Relaxed crystal structures

BaRuGa3 (Pm-3m), relaxed in PBEsol:
{"group": "Pm-3m", "cell": {"a": 4.797}, "sites": [["Ba", "1a", 0, 0, 0], ["Ru", "1b", 0.5, 0.5, 0.5], ["Ga", "3c", 0, 0.5, 0.5]]}

La3GaC (Pm-3m), relaxed in r2SCAN:
{"group": "Pm-3m", "cell": {"a": 5.186}, "sites": [["La", "3c", 0, 0.5, 0.5], ["Ga", "1a", 0, 0, 0], ["C", "1b", 0.5, 0.5, 0.5]]}

BaOsGa3 (Pm-3m), relaxed in r2SCAN:
{"group": "Pm-3m", "cell": {"a": 4.849}, "sites": [["Ba", "1a", 0, 0, 0], ["Os", "1b", 0.5, 0.5, 0.5], ["Ga", "3c", 0, 0.5, 0.5]]}

BaOsGa3 (Pm-3m), relaxed in PBEsol:
{"group": "Pm-3m", "cell": {"a": 4.819}, "sites": [["Ba", "1a", 0, 0, 0], ["Os", "1b", 0.5, 0.5, 0.5], ["Ga", "3c", 0, 0.5, 0.5]]}

Ti3GaH (Pm-3m), relaxed in r2SCAN:
{"group": "Pm-3m", "cell": {"a": 4.032}, "sites": [["Ti", "3c", 0, 0.5, 0.5], ["Ga", "1a", 0, 0, 0], ["H", "1b", 0.5, 0.5, 0.5]]}
